Relaxed structures from a DFT study of an O vacancy near the interface of nitrided SiO2 on the polar faces of 4H-SiC

They can include metastable forms and reference structures, such as a clean host or a free molecule. Learned potentials proposed many of the starting structures, and made any amorphous part.

A periodic cell (C83H3N13O61Si122), relaxed in r2SCAN:
282
Lattice="11.0972 0 0 -0.4268 11.089 0 -0.4669 -0.38 26.8402" pbc="T T T"
C 7.985 0.697 0.541
C 2.026 2.054 0.705
C 6.337 6.51 0.746
C 3.285 7.282 0.68
C 0.207 7.94 0.671
C 10.128 2.935 0.792
N 5.005 1.372 0.92
C 1.214 5.052 0.859
N 8.373 8.78 0.881
N 5.405 9.561 0.862
N 2.449 10.245 0.935
N 10.543 10.965 0.893
N 7.094 3.602 0.968
N 4.193 4.279 0.967
N 9.248 5.817 1
Si 9.729 1.13 1.305
Si 6.68 1.897 1.349
Si 5.025 7.847 1.273
Si 1.993 8.544 1.321
Si 10.046 9.282 1.287
Si 7.103 10.002 1.25
Si 1.576 0.319 1.355
Si 3.757 2.583 1.357
Si 0.763 3.326 1.421
Si 8.775 4.13 1.428
Si 5.841 4.771 1.431
Si 2.943 5.51 1.419
Si 8.046 7.069 1.396
Si 4.138 10.753 1.358
Si -0.16 6.243 1.457
C 1.578 0.373 3.245
C 9.683 1.128 3.21
C 6.709 1.851 3.24
C 4.992 7.767 3.193
C 1.992 8.491 3.222
C 10.126 9.232 3.204
C 7.128 10.023 3.182
C 4.141 10.728 3.246
C 3.712 2.586 3.255
C 0.745 3.328 3.288
C 8.83 4.082 3.296
C 5.855 4.823 3.298
C 2.882 5.559 3.289
C -0.12 6.282 3.31
C 7.978 7.051 3.273
Si 8.838 10.481 3.841
Si 6.276 0.134 3.875
Si 3.287 0.864 3.888
Si 0.3 1.599 3.882
Si 8.407 2.347 3.887
Si 5.425 3.084 3.896
Si 2.453 3.824 3.909
Si 10.547 4.556 3.918
Si 7.556 5.323 3.918
Si 4.582 6.058 3.901
Si 1.59 6.781 3.903
Si 9.689 7.532 3.9
Si 6.698 8.291 3.855
Si 3.709 9 3.859
Si 0.722 9.732 3.868
C 6.276 0.132 5.779
C 3.29 0.868 5.785
C 0.3 1.602 5.775
C 8.412 2.345 5.782
C 5.432 3.088 5.786
C 2.447 3.829 5.794
C 10.549 4.564 5.799
C 7.557 5.319 5.801
C 4.58 6.058 5.791
C 1.587 6.785 5.795
C 9.688 7.531 5.789
C 6.694 8.277 5.767
C 3.711 8.998 5.77
C 0.727 9.73 5.769
C 8.836 10.474 5.751
Si 1.581 0.365 6.396
Si 9.69 1.104 6.391
Si 6.707 1.854 6.413
Si 3.727 2.595 6.409
Si 0.736 3.33 6.406
Si 8.833 4.079 6.405
Si 5.851 4.819 6.419
Si 2.876 5.558 6.413
Si -0.128 6.299 6.408
Si 7.979 7.045 6.415
Si 4.994 7.779 6.415
Si 2.008 8.508 6.418
Si 10.118 9.252 6.407
Si 7.129 9.993 6.402
Si 4.141 10.724 6.409
C 1.585 0.361 8.279
C 9.69 1.1 8.273
C 6.706 1.858 8.305
C 3.733 2.6 8.29
C 0.737 3.333 8.289
C 8.828 4.085 8.28
C 5.848 4.818 8.31
C 2.878 5.558 8.295
C -0.132 6.304 8.288
C 7.982 7.041 8.311
C 4.993 7.773 8.31
C 2.006 8.507 8.32
C 10.12 9.255 8.305
C 7.128 9.99 8.3
C 4.139 10.723 8.309
Si -0.116 -0.11 8.934
Si 7.987 0.625 8.933
Si 4.997 1.362 8.939
Si 2.034 2.075 8.888
Si 10.094 2.834 8.867
Si 7.131 3.589 8.936
Si 1.164 5.091 8.893
Si 9.269 5.801 8.934
Si 6.273 6.543 8.946
Si 8.413 8.768 8.941
Si 5.421 9.491 8.946
Si 4.145 4.324 8.951
Si 3.288 7.275 8.958
Si 0.293 8.018 8.953
Si 2.43 10.23 8.955
C 10.088 2.833 10.719
C -0.109 -0.101 10.842
C 7.988 0.63 10.832
C 4.992 1.363 10.836
C 2.045 2.066 10.751
C 7.138 3.595 10.833
C 1.166 5.104 10.758
C 9.274 5.799 10.84
C 6.278 6.543 10.845
C 8.416 8.775 10.838
C 5.414 9.482 10.848
C 4.148 4.328 10.865
C 3.28 7.268 10.869
C 0.28 8.014 10.866
C 2.423 10.225 10.87
Si 0.733 3.332 11.16
Si 9.71 1.141 11.439
Si 6.7 1.87 11.445
Si 8.866 4.061 11.442
Si 7.992 7.045 11.448
Si 1.59 0.392 11.505
Si 3.705 2.598 11.468
Si 5.869 4.821 11.489
Si 2.843 5.54 11.502
Si -0.118 6.274 11.499
Si 4.987 7.75 11.499
Si 1.984 8.49 11.5
Si 10.119 9.277 11.484
Si 7.12 9.996 11.459
Si 4.14 10.723 11.466
C 0.736 3.326 12.886
C 9.726 1.168 13.339
C 6.684 1.882 13.315
C 8.003 7.056 13.318
C 7.11 10.007 13.347
C 3.689 2.61 13.379
C 8.903 4.046 13.36
C 5.911 4.832 13.409
C 2.823 5.504 13.449
C 4.97 7.722 13.423
C 1.967 8.481 13.389
C 10.115 9.309 13.398
C 4.137 10.71 13.358
C 1.593 0.417 13.497
C -0.126 6.25 13.461
Si 0.357 1.836 13.908
Si 8.407 2.356 13.93
Si 2.213 3.735 13.904
Si -0.375 4.38 13.91
Si 7.677 5.329 13.947
Si 3.685 8.982 13.939
Si 6.255 0.158 13.953
Si 3.334 0.886 14.013
Si 5.424 3.127 13.997
Si 9.683 7.58 13.977
Si 6.701 8.262 13.982
Si 8.805 10.552 13.951
Si 4.553 5.964 14.065
Si 1.564 6.728 14.129
Si 0.721 9.747 14.081
C 0.728 3.3 15.208
H 6.715 8.257 15.464
O 3.636 0.966 15.64
O 8.388 2.191 15.571
O 8.014 5.441 15.559
O 3.495 8.948 15.563
O 8.551 10.738 15.586
N 6.3 0.409 15.699
O 4.55 5.685 15.708
N 9.535 7.771 15.693
N 5.371 3.102 15.76
N 0.747 9.452 15.833
N 1.617 6.814 15.92
Si 7.923 0.754 16.2
Si 5.055 1.462 16.301
H 0.708 3.278 16.297
Si 2.14 8.452 16.311
Si 9.018 6.326 16.476
Si 5.011 4.497 16.735
Si -0.613 8.803 16.709
O 10.378 5.471 16.846
Si 0.642 6.285 17.343
O 6.131 5.169 17.706
O 7.921 0.872 17.78
O 3.914 3.943 17.843
O 8.202 6.811 17.757
O 0.045 7.758 17.781
O 2.625 8.452 17.834
O 9.741 9.729 17.815
O 4.901 1.519 17.918
Si 6.863 6.354 18.522
O 5.928 7.667 18.699
O 0.289 0.668 18.82
Si 4.003 2.597 18.762
O 2.512 2.019 18.983
Si 10.014 10.489 19.211
Si 7.629 0.389 19.284
O 6.045 10.336 19.328
Si 2.486 8.885 19.368
O 2.09 10.451 19.382
Si 1.722 0.761 19.576
O 9.016 -0.219 19.806
Si 5.541 8.838 19.752
O 7.42 5.795 19.926
Si 0.669 6.397 19.921
O 3.955 8.806 20.024
O 7.406 1.738 20.142
O 10.121 6.212 20.064
O 1.456 7.845 20.081
O 4.642 2.811 20.22
O -0.365 9.813 20.541
Si 8.796 5.516 20.732
O 8.93 3.89 20.86
O 6.243 8.436 21.144
O 1.403 0.879 21.174
Si 7.926 2.706 21.345
O 1.168 5.666 21.314
Si 5.141 2.603 21.741
Si 0.209 10.672 21.82
O 6.557 3.376 21.919
O 5.446 1.056 22.143
O 8.571 6.146 22.195
O 7.591 10.422 22.161
O 8.666 1.83 22.494
Si 6.608 9.197 22.507
O 3.994 3.093 22.749
O 10.524 0.02 22.772
O 1.272 9.905 22.776
Si 1.286 5.778 22.925
Si 8.972 0.319 23
O 5.307 9.796 23.248
O 2.337 6.911 23.409
Si 5.282 0.228 23.526
O 1.836 4.364 23.46
Si 7.731 6.602 23.479
O 7.341 8.157 23.458
O 6.396 5.699 23.653
O -0.096 6.107 23.697
O 3.721 0.22 23.864
Si 3.172 3.661 24.007
Si 2.036 10.351 24.142
O 8.624 0.007 24.569
O 4.578 7.312 24.663
O 6.14 0.86 24.767
O 4.182 4.683 24.752
Si 5.288 5.858 24.81
O 8.644 6.512 24.789
Si 2.979 7.508 24.761
O 2.559 9.043 24.91
O 2.621 2.549 25.047
O 1.507 0.127 25.11
Si 10.139 6.038 25.068
O -0.067 2.138 25.199
O 8.263 2.365 25.343
O 9.995 4.458 25.448
Si 7.599 0.861 25.508
Si 1.416 1.647 25.667
Si 9.731 2.904 25.813
O 2.527 6.691 26.101
O -0.285 7.135 26.098
O 6.115 5.859 26.193
H 0.792 4.677 26.609

A periodic cell (C83H3N13O61Si122, charge +1, net moment 1 μB), relaxed in r2SCAN:
282
Lattice="11.0972 0 0 -0.4268 11.089 0 -0.4669 -0.38 26.8402" pbc="T T T"
C 7.985 0.696 0.541
C 2.025 2.053 0.705
C 6.336 6.507 0.743
C 3.283 7.279 0.675
C 0.208 7.937 0.667
C 10.128 2.934 0.791
N 5.004 1.371 0.922
C 1.214 5.05 0.86
N 8.373 8.78 0.883
N 5.405 9.561 0.863
N 2.449 10.244 0.938
N 10.542 10.964 0.894
N 7.093 3.601 0.97
N 4.192 4.277 0.969
N 9.247 5.816 1.003
Si 7.103 10.003 1.244
Si 1.576 0.32 1.349
Si 9.727 1.13 1.299
Si 6.68 1.895 1.344
Si 5.025 7.848 1.267
Si 1.993 8.547 1.318
Si 10.046 9.282 1.282
Si 3.755 2.581 1.352
Si 0.762 3.324 1.417
Si 8.775 4.127 1.423
Si 5.84 4.769 1.427
Si 2.943 5.507 1.416
Si 8.047 7.069 1.393
Si 4.138 10.753 1.353
Si -0.16 6.24 1.453
C 1.578 0.371 3.246
C 9.684 1.127 3.21
C 6.709 1.849 3.241
C 4.991 7.765 3.191
C 1.992 8.489 3.221
C 10.126 9.23 3.203
C 7.128 10.021 3.182
C 4.141 10.727 3.247
C 3.712 2.584 3.256
C 0.745 3.326 3.289
C 8.83 4.081 3.296
C 5.854 4.821 3.299
C 2.881 5.557 3.29
C -0.121 6.28 3.31
C 7.977 7.049 3.273
Si 8.836 10.481 3.838
Si 6.275 0.134 3.873
Si 3.286 0.864 3.886
Si 0.298 1.599 3.879
Si 8.406 2.346 3.884
Si 5.424 3.083 3.893
Si 2.452 3.822 3.907
Si 10.546 4.554 3.915
Si 7.555 5.321 3.916
Si 4.581 6.056 3.899
Si 1.589 6.779 3.901
Si 9.688 7.531 3.898
Si 6.697 8.292 3.853
Si 3.709 9.001 3.857
Si 0.72 9.733 3.866
C 6.276 0.13 5.78
C 3.291 0.866 5.786
C 0.301 1.599 5.776
C 8.412 2.343 5.782
C 5.432 3.086 5.787
C 2.448 3.827 5.795
C 10.549 4.561 5.799
C 7.557 5.317 5.801
C 4.58 6.056 5.791
C 1.588 6.783 5.796
C 9.688 7.529 5.79
C 6.694 8.274 5.767
C 3.711 8.996 5.77
C 0.728 9.728 5.77
C 8.837 10.471 5.75
Si 1.583 0.362 6.396
Si 9.692 1.101 6.391
Si 6.708 1.851 6.413
Si 3.729 2.592 6.409
Si 0.738 3.327 6.405
Si 8.835 4.075 6.404
Si 5.853 4.815 6.419
Si 2.878 5.554 6.413
Si -0.126 6.295 6.409
Si 7.98 7.041 6.416
Si 4.996 7.775 6.415
Si 2.009 8.504 6.42
Si 10.119 9.248 6.408
Si 7.13 9.989 6.403
Si 4.143 10.72 6.41
C 1.584 0.359 8.281
C 9.689 1.098 8.274
C 6.705 1.857 8.307
C 3.733 2.599 8.293
C 0.736 3.332 8.29
C 8.827 4.084 8.281
C 5.848 4.817 8.312
C 2.878 5.557 8.297
C -0.133 6.303 8.29
C 7.981 7.04 8.313
C 4.992 7.772 8.312
C 2.005 8.505 8.322
C 10.119 9.254 8.306
C 7.127 9.989 8.301
C 4.139 10.721 8.311
Si -0.115 -0.114 8.939
Si 7.988 0.621 8.937
Si 4.999 1.359 8.944
Si 2.036 2.072 8.893
Si 10.096 2.83 8.871
Si 7.133 3.586 8.941
Si 1.167 5.089 8.897
Si 9.27 5.798 8.94
Si 8.414 8.764 8.946
Si 4.147 4.322 8.956
Si 6.275 6.54 8.951
Si 3.29 7.272 8.964
Si 0.294 8.014 8.959
Si 5.422 9.487 8.95
Si 2.432 10.227 8.96
C 10.085 2.832 10.721
C -0.11 -0.102 10.845
C 7.987 0.63 10.835
C 4.991 1.363 10.838
C 2.045 2.064 10.755
C 7.137 3.595 10.835
C 1.165 5.105 10.76
C 9.272 5.798 10.844
C 6.276 6.543 10.848
C 8.415 8.775 10.841
C 4.147 4.328 10.868
C 3.279 7.267 10.872
C 0.279 8.013 10.869
C 5.413 9.481 10.851
C 2.422 10.224 10.873
Si 0.728 3.334 11.166
Si 9.706 1.142 11.448
Si 1.586 0.393 11.517
Si 6.696 1.872 11.454
Si 3.701 2.6 11.478
Si 8.863 4.063 11.451
Si 5.866 4.823 11.499
Si 2.84 5.541 11.513
Si -0.122 6.275 11.51
Si 7.99 7.046 11.457
Si 4.984 7.75 11.509
Si 1.98 8.491 11.509
Si 10.116 9.278 11.494
Si 7.116 9.998 11.468
Si 4.137 10.725 11.476
C 0.737 3.324 12.89
C 9.725 1.167 13.344
C 6.683 1.881 13.32
C 8.003 7.056 13.323
C 3.689 2.61 13.383
C 8.903 4.044 13.365
C 5.912 4.832 13.414
C 4.97 7.721 13.428
C 1.966 8.479 13.393
C 10.114 9.309 13.402
C 7.109 10.006 13.352
C 4.136 10.71 13.363
C 1.592 0.415 13.501
C 2.822 5.502 13.453
C -0.125 6.247 13.466
Si 0.354 1.836 13.918
Si 8.404 2.356 13.941
Si 2.21 3.735 13.914
Si -0.376 4.38 13.922
Si 3.682 8.982 13.949
Si 6.253 0.159 13.965
Si 3.332 0.887 14.024
Si 5.422 3.128 14.01
Si 7.677 5.33 13.958
Si 9.681 7.581 13.989
Si 6.699 8.262 13.993
Si 8.802 10.551 13.961
Si 4.552 5.964 14.077
Si 1.561 6.729 14.144
Si 0.719 9.745 14.093
C 0.726 3.298 15.215
H 6.712 8.258 15.473
O 3.635 0.968 15.646
O 8.388 2.19 15.578
O 8.017 5.441 15.563
O 3.491 8.95 15.569
O 8.549 10.739 15.591
N 6.298 0.411 15.705
O 4.548 5.683 15.713
N 9.533 7.772 15.699
N 5.37 3.104 15.767
N 0.746 9.45 15.837
N 1.619 6.814 15.925
Si 7.921 0.754 16.214
Si 5.053 1.464 16.314
H 0.706 3.275 16.303
Si 2.14 8.452 16.324
Si 9.019 6.325 16.488
Si 5.011 4.498 16.75
Si -0.616 8.803 16.719
O 10.381 5.47 16.844
Si 0.644 6.281 17.358
O 6.134 5.174 17.709
O 7.916 0.872 17.79
O 3.912 3.943 17.85
O 8.202 6.812 17.763
O 0.045 7.757 17.783
O 2.626 8.448 17.843
O 9.739 9.732 17.818
O 4.899 1.521 17.927
Si 6.863 6.357 18.534
O 5.928 7.669 18.705
O 0.29 0.667 18.825
Si 4.001 2.599 18.775
O 2.511 2.02 18.992
Si 10.014 10.49 19.218
Si 7.627 0.389 19.298
O 6.043 10.337 19.336
Si 2.488 8.886 19.379
O 2.091 10.451 19.384
Si 1.722 0.761 19.584
O 9.016 -0.221 19.812
Si 5.542 8.839 19.761
O 7.422 5.795 19.933
Si 0.669 6.398 19.933
O 3.955 8.804 20.033
O 10.123 6.211 20.067
O 1.455 7.843 20.085
O 7.408 1.74 20.151
O 4.647 2.817 20.227
O -0.364 9.81 20.544
Si 8.799 5.517 20.74
O 8.933 3.892 20.867
O 1.403 0.875 21.182
O 6.245 8.435 21.151
O 1.173 5.662 21.317
Si 7.931 2.707 21.354
Si 5.146 2.604 21.749
Si 0.21 10.666 21.824
O 6.562 3.375 21.93
O 5.445 1.055 22.146
O 8.576 6.15 22.201
O 7.586 10.428 22.166
O 8.675 1.832 22.5
Si 6.609 9.199 22.513
O 10.525 0.011 22.779
O 3.997 3.094 22.756
O 1.273 9.899 22.78
Si 1.292 5.775 22.928
Si 8.975 0.319 23.002
O 5.306 9.794 23.255
O 2.346 6.908 23.41
Si 5.279 0.226 23.527
O 1.837 4.363 23.47
Si 7.733 6.607 23.482
O 7.346 8.163 23.466
O 6.397 5.705 23.654
O -0.09 6.111 23.699
O 3.72 0.218 23.871
Si 3.175 3.661 24.011
Si 2.036 10.348 24.145
O 8.627 0.01 24.573
O 4.58 7.312 24.685
O 6.137 0.861 24.772
O 4.184 4.684 24.761
Si 5.29 5.857 24.811
O 8.645 6.513 24.795
Si 2.98 7.509 24.762
O 2.555 9.041 24.919
O 1.506 0.123 25.116
O 2.625 2.549 25.055
Si 10.14 6.038 25.063
O -0.067 2.138 25.2
O 8.259 2.37 25.347
Si 7.597 0.863 25.502
O 9.999 4.46 25.454
Si 1.417 1.646 25.662
Si 9.73 2.905 25.808
O 2.521 6.688 26.104
O -0.282 7.136 26.1
O 6.122 5.853 26.196
H 0.792 4.674 26.61

A periodic cell (C83H3N13O61Si122, charge +2), relaxed in HSE06:
282
Lattice="11.0972 0 0 -0.4268 11.089 0 -0.4669 -0.38 26.8402" pbc="T T T"
C 7.985 0.698 0.565
C 2.027 2.067 0.737
C 3.287 7.298 0.741
C 0.199 7.957 0.749
C 10.125 2.936 0.831
C 6.337 6.517 0.779
N 5.005 1.376 0.949
C 1.209 5.065 0.892
N 8.376 8.787 0.92
N 5.405 9.562 0.896
N 10.542 10.97 0.927
N 7.096 3.608 0.998
N 4.194 4.286 0.997
N 9.253 5.83 1.035
N 2.448 10.248 0.969
Si 9.728 1.13 1.337
Si 5.029 7.855 1.325
Si 10.042 9.294 1.344
Si 7.102 10.004 1.283
Si 1.575 0.323 1.385
Si 6.68 1.902 1.377
Si 3.762 2.59 1.389
Si 8.047 7.08 1.433
Si 1.99 8.555 1.378
Si 4.139 10.757 1.391
Si 0.762 3.335 1.453
Si 8.773 4.137 1.462
Si 5.843 4.776 1.463
Si 2.945 5.515 1.454
Si -0.16 6.253 1.516
C 9.683 1.13 3.234
C 4.997 7.771 3.227
C 10.124 9.24 3.243
C 7.13 10.027 3.206
C 1.579 0.377 3.269
C 6.713 1.852 3.261
C 3.715 2.588 3.278
C 0.747 3.331 3.313
C 8.833 4.086 3.322
C 5.858 4.825 3.324
C 2.884 5.561 3.317
C 7.98 7.054 3.302
C 1.993 8.497 3.262
C 4.144 10.73 3.272
C -0.119 6.283 3.354
Si 6.279 0.136 3.894
Si 3.289 0.865 3.905
Si 0.301 1.6 3.898
Si 8.409 2.349 3.904
Si 5.43 3.085 3.912
Si 2.456 3.825 3.927
Si 10.549 4.555 3.942
Si 7.559 5.326 3.938
Si 4.586 6.059 3.922
Si 1.594 6.784 3.929
Si 9.69 7.537 3.927
Si 6.702 8.296 3.879
Si 3.713 9.003 3.885
Si 0.722 9.738 3.894
Si 8.837 10.485 3.867
C 6.282 0.13 5.792
C 3.294 0.864 5.796
C 0.304 1.598 5.787
C 8.417 2.342 5.795
C 5.439 3.085 5.798
C 2.453 3.825 5.807
C 10.554 4.559 5.817
C 7.564 5.318 5.815
C 4.587 6.056 5.804
C 1.593 6.783 5.813
C 9.692 7.531 5.808
C 6.701 8.277 5.783
C 3.717 8.996 5.787
C 0.731 9.729 5.787
C 8.839 10.473 5.769
Si 1.585 0.362 6.398
Si 9.695 1.101 6.397
Si 6.713 1.85 6.417
Si 3.734 2.589 6.408
Si 0.742 3.324 6.408
Si 8.838 4.074 6.407
Si 5.859 4.815 6.42
Si 2.883 5.554 6.413
Si -0.123 6.296 6.41
Si 7.984 7.043 6.42
Si 5.002 7.776 6.419
Si 2.014 8.506 6.423
Si 10.121 9.252 6.414
Si 7.134 9.991 6.411
Si 4.148 10.721 6.413
C 1.591 0.353 8.28
C 9.699 1.091 8.279
C 6.716 1.85 8.308
C 3.743 2.588 8.286
C 0.745 3.321 8.291
C 8.835 4.075 8.28
C 5.859 4.81 8.309
C 2.889 5.551 8.29
C -0.126 6.298 8.287
C 7.99 7.035 8.315
C 5.004 7.767 8.311
C 2.015 8.502 8.322
C 10.126 9.25 8.31
C 7.136 9.983 8.308
C 4.151 10.716 8.31
Si -0.107 -0.118 8.93
Si 7.996 0.617 8.929
Si 5.008 1.354 8.929
Si 2.047 2.063 8.874
Si 10.1 2.823 8.857
Si 7.14 3.578 8.925
Si 4.156 4.31 8.925
Si 1.174 5.08 8.867
Si 9.273 5.791 8.916
Si 6.283 6.535 8.934
Si 3.3 7.269 8.938
Si 0.3 8.012 8.935
Si 8.421 8.761 8.935
Si 5.43 9.485 8.938
Si 2.441 10.229 8.939
C 2.06 2.047 10.738
C 10.095 2.816 10.711
C 1.18 5.085 10.727
C -0.097 -0.116 10.847
C 8.001 0.619 10.832
C 5.007 1.352 10.829
C 7.15 3.58 10.823
C 4.162 4.305 10.828
C 9.279 5.782 10.821
C 6.291 6.529 10.837
C 3.295 7.259 10.847
C 0.291 8.004 10.85
C 8.427 8.764 10.839
C 5.428 9.471 10.843
C 2.439 10.225 10.85
Si 0.746 3.312 11.114
Si 9.72 1.125 11.429
Si 6.712 1.858 11.43
Si 3.718 2.582 11.44
Si 8.874 4.044 11.416
Si 5.871 4.801 11.446
Si 2.868 5.518 11.433
Si -0.108 6.251 11.425
Si 8.006 7.031 11.419
Si 2.003 8.497 11.44
Si 7.131 9.988 11.445
Si 4.155 10.715 11.445
Si 1.603 0.379 11.487
Si 5.003 7.738 11.47
Si 10.13 9.261 11.466
C 0.753 3.296 12.84
C 9.744 1.147 13.338
C 6.697 1.87 13.307
C 8.024 7.033 13.312
C 1.991 8.495 13.328
C 7.125 9.995 13.339
C 4.153 10.7 13.344
C 3.699 2.595 13.357
C 8.913 4.033 13.353
C 5.903 4.807 13.36
C 2.856 5.476 13.356
C -0.097 6.22 13.377
C 4.992 7.704 13.402
C 10.124 9.274 13.416
C 1.604 0.397 13.497
Si 2.228 3.722 13.849
Si -0.356 4.345 13.842
Si 6.268 0.149 13.937
Si 0.375 1.822 13.881
Si 8.42 2.332 13.918
Si 7.641 5.293 13.871
Si 1.621 6.732 13.898
Si 9.725 7.518 13.89
Si 3.712 8.971 13.894
Si 8.815 10.534 13.946
Si 3.349 0.874 13.993
Si 5.428 3.108 13.972
Si 4.562 5.942 14.014
Si 6.718 8.252 13.953
Si 0.736 9.73 14.058
C 0.758 3.307 15.157
H 6.776 8.24 15.439
O 7.797 5.413 15.519
O 3.512 8.887 15.525
O 3.655 0.951 15.619
O 8.415 2.154 15.56
O 8.572 10.682 15.598
N 6.314 0.398 15.688
N 5.375 3.098 15.743
O 4.513 5.656 15.659
N 1.621 6.776 15.669
N 9.797 7.507 15.717
N 0.768 9.394 15.845
Si 7.938 0.724 16.183
H 0.746 3.292 16.245
Si 2.17 8.373 16.241
Si 5.066 1.457 16.278
Si 8.826 6.181 16.444
Si 0.16 6.474 16.417
Si 4.966 4.483 16.704
O 10.208 5.272 16.718
Si -0.524 8.765 16.789
O 6.038 5.202 17.718
O 8.117 6.799 17.713
O 0.14 7.503 17.682
O 7.948 0.833 17.764
O 3.872 3.92 17.811
O 2.622 8.302 17.777
O 4.889 1.516 17.895
O 9.836 9.566 17.942
Si 6.761 6.39 18.515
Si 3.959 2.572 18.724
O 5.878 7.727 18.689
O 0.178 0.657 18.893
O 2.462 1.975 18.901
Si 2.478 8.892 19.245
O 1.967 10.404 19.189
Si 7.597 0.38 19.259
O 5.956 10.389 19.304
Si 9.97 10.446 19.298
Si 1.675 0.738 19.522
Si 5.491 8.895 19.747
O 8.497 10.73 19.781
O 7.35 5.883 19.928
O 1.382 7.882 20.002
O 3.888 8.836 19.987
O 7.443 1.74 20.105
O 10.006 6.364 20.123
O 4.546 2.774 20.205
Si 0.377 6.8 20.5
O -0.4 9.785 20.631
O 8.869 3.946 20.826
Si 8.657 5.549 20.79
O 1.474 0.814 21.134
O 6.188 8.514 21.137
Si 7.879 2.727 21.317
O 1.001 5.877 21.587
Si 5.082 2.635 21.724
O 6.5 3.424 21.815
Si 0.208 10.711 21.871
O 5.441 1.119 22.173
O 8.537 6.164 22.25
O 7.599 10.459 22.167
O 8.606 1.887 22.488
Si 6.591 9.254 22.507
O 10.511 0.158 22.739
O 3.954 3.159 22.736
O 1.226 9.922 22.843
Si 8.947 0.385 23.012
Si 1.25 5.837 23.212
O 5.296 9.851 23.245
O 7.323 8.191 23.428
Si 5.271 0.276 23.55
O 1.82 4.394 23.532
Si 7.689 6.643 23.541
O 2.31 6.979 23.545
O 6.371 5.726 23.686
O 3.7 0.268 23.838
O -0.152 6.155 23.879
Si 3.174 3.677 24.044
Si 2.034 10.403 24.187
O 8.611 0.04 24.565
O 4.593 7.345 24.705
O 6.132 0.876 24.795
O 4.169 4.712 24.772
Si 5.275 5.88 24.858
O 8.582 6.577 24.856
Si 3.014 7.59 24.864
O 2.608 9.126 24.958
O 1.493 0.171 25.132
O 2.628 2.56 25.065
O -0.058 2.205 25.233
Si 10.042 6.063 25.226
O 8.261 2.364 25.374
Si 7.592 0.868 25.543
O 9.909 4.476 25.51
Si 1.411 1.685 25.711
Si 9.715 2.911 25.866
O 6.09 5.871 26.235
O 2.54 6.763 26.17
O -0.336 7.158 26.201
H 0.775 4.693 26.642
